Relaxed crystal structures

FeNi5 (C2/m), relaxed in r2SCAN:
{"group": "C2/m", "cell": {"a": 10.763, "b": 2.474, "c": 4.959, "beta": 103.42}, "sites": [["Fe", "2a", 0, 0, 0], ["Ni", "2c", 0, 0, 0.5], ["Ni", "4i", 0.3318, 0, 0.1663], ["Ni", "4i", 0.3347, 0, 0.6646]]}
